Relaxed surfaces of PtCuO2 (Pmmm)

Miller indices refer to the conventional cell with roughly a = 2.9 Å, b = 3.1 Å, c = 5.3 Å. A slab's termination, or an adsorbate's site, needn't be the most stable one. Unless it was free, the lattice is the bulk crystal's, which may come from another functional.

A (100) slab (8 Cu, 16 O and 8 Pt atoms), relaxed in RPBE:
32
Lattice="3.1475 0 0 0 10.6464 0 0 0 26.3311" pbc="T T F"
O 1.574 4.041 7.332
O 1.574 6.606 7.332
Pt 0 5.323 7.456
Cu 1.574 2.668 8.581
Cu 1.574 7.978 8.581
Pt 0 0 9.991
O 1.574 1.33 9.969
O 1.574 9.316 9.969
O 1.574 4.018 10.312
Pt 0 5.323 10.33
O 1.574 6.628 10.312
Cu 1.574 2.616 11.634
Cu 1.574 8.031 11.634
Pt 0 0 13.1
O 1.574 1.332 13.108
O 1.574 9.314 13.108
O 1.574 3.991 13.222
Pt 0 5.323 13.228
O 1.574 6.655 13.222
Cu 1.574 2.707 14.695
Cu 1.574 7.939 14.695
Pt 0 0 15.999
O 1.574 1.305 16.017
O 1.574 9.341 16.017
Pt 0 5.323 16.339
O 1.574 3.993 16.36
O 1.574 6.654 16.36
Cu 1.574 2.654 17.749
Cu 1.574 7.992 17.749
Pt 0 0 18.874
O 1.574 1.282 18.998
O 1.574 9.364 18.998

A (100) slab with CO added as an adsorbate (1 C, 16 Cu, 33 O and 16 Pt atoms, net moment 0.2 μB), relaxed in RPBE with the first 42 atoms held:
66
Lattice="6.295 0 0 0 10.6464 0 0 0 26.3311" pbc="T T F"
O 1.574 4.041 6.082
O 4.721 4.041 6.082
O 1.574 6.606 6.082
O 4.721 6.606 6.082
Pt 0 5.323 6.206
Pt 3.147 5.323 6.206
Cu 1.574 2.668 7.331
Cu 4.721 2.668 7.331
Cu 1.574 7.978 7.331
Cu 4.721 7.978 7.331
Pt 0 0 8.741
Pt 3.147 0 8.741
O 1.574 1.33 8.719
O 4.721 1.33 8.719
O 1.574 9.316 8.719
O 4.721 9.316 8.719
O 1.574 4.018 9.062
O 4.721 4.018 9.062
Pt 0 5.323 9.08
Pt 3.147 5.323 9.08
O 1.574 6.628 9.062
O 4.721 6.628 9.062
Cu 1.574 2.616 10.384
Cu 4.721 2.616 10.384
Cu 1.574 8.031 10.384
Cu 4.721 8.031 10.384
Pt 0 0 11.85
Pt 3.147 0 11.85
O 1.574 1.332 11.858
O 4.721 1.332 11.858
O 1.574 9.314 11.858
O 4.721 9.314 11.858
O 1.574 3.991 11.972
O 4.721 3.991 11.972
Pt 0 5.323 11.978
Pt 3.147 5.323 11.978
O 1.574 6.655 11.972
O 4.721 6.655 11.972
Cu 1.574 2.707 13.445
Cu 4.721 2.707 13.445
Cu 1.574 7.939 13.445
Cu 4.721 7.939 13.445
Pt 0 0.007 14.781
Pt 3.148 0.008 14.771
O 1.568 1.334 14.832
O 4.728 1.334 14.832
O 1.577 9.354 14.76
O 4.719 9.355 14.76
Pt 0 5.303 15.026
Pt 3.147 5.318 14.995
O 1.572 6.641 15.047
O 4.723 6.641 15.047
O 1.576 3.987 15.056
O 4.719 3.987 15.056
Cu 1.825 2.577 16.534
Cu 4.47 2.578 16.535
Cu 1.583 7.908 16.482
Cu 4.712 7.906 16.483
Pt 6.294 10.505 17.622
C 3.146 3.553 17.664
Pt 3.147 10.497 17.674
O 1.563 1.121 17.782
O 4.731 1.121 17.783
O 1.572 9.223 17.776
O 4.722 9.223 17.776
O 3.146 4.211 18.623

A (100) slab with CO2H added as an adsorbate (1 C, 16 Cu, 1 H, 34 O and 16 Pt atoms, net moment 0.2 μB), relaxed in RPBE with the first 42 atoms held:
68
Lattice="6.295 0 0 0 10.6464 0 0 0 26.3311" pbc="T T F"
O 1.574 4.041 6.082
O 4.721 4.041 6.082
O 1.574 6.606 6.082
O 4.721 6.606 6.082
Pt 0 5.323 6.206
Pt 3.147 5.323 6.206
Cu 1.574 2.668 7.331
Cu 4.721 2.668 7.331
Cu 1.574 7.978 7.331
Cu 4.721 7.978 7.331
Pt 0 0 8.741
Pt 3.147 0 8.741
O 1.574 1.33 8.719
O 4.721 1.33 8.719
O 1.574 9.316 8.719
O 4.721 9.316 8.719
O 1.574 4.018 9.062
O 4.721 4.018 9.062
Pt 0 5.323 9.08
Pt 3.147 5.323 9.08
O 1.574 6.628 9.062
O 4.721 6.628 9.062
Cu 1.574 2.616 10.384
Cu 4.721 2.616 10.384
Cu 1.574 8.031 10.384
Cu 4.721 8.031 10.384
Pt 0 0 11.85
Pt 3.147 0 11.85
O 1.574 1.332 11.858
O 4.721 1.332 11.858
O 1.574 9.314 11.858
O 4.721 9.314 11.858
O 1.574 3.991 11.972
O 4.721 3.991 11.972
Pt 0 5.323 11.978
Pt 3.147 5.323 11.978
O 1.574 6.655 11.972
O 4.721 6.655 11.972
Cu 1.574 2.707 13.445
Cu 4.721 2.707 13.445
Cu 1.574 7.939 13.445
Cu 4.721 7.939 13.445
O 1.571 1.304 14.786
O 4.724 1.304 14.786
O 1.567 9.339 14.793
O 4.725 9.339 14.788
Pt 0 10.645 14.781
Pt 3.146 10.643 14.762
O 1.574 3.986 15.113
O 4.726 3.989 15.108
Pt 0.003 5.319 15.082
Pt 3.15 5.318 15.086
O 1.576 6.648 15.101
O 4.724 6.65 15.103
Cu 1.546 2.641 16.509
Cu 4.753 2.653 16.5
Cu 1.562 7.955 16.516
Cu 4.743 7.99 16.499
Pt 3.157 10.645 17.629
O 1.59 1.286 17.784
O 4.711 1.3 17.767
O 1.596 9.301 17.822
O 4.705 9.339 17.779
Pt 6.292 10.64 17.766
H 1.318 9.204 19.465
C 0.007 10.486 19.887
O 0.858 9.554 20.292
O 5.586 0.525 20.554
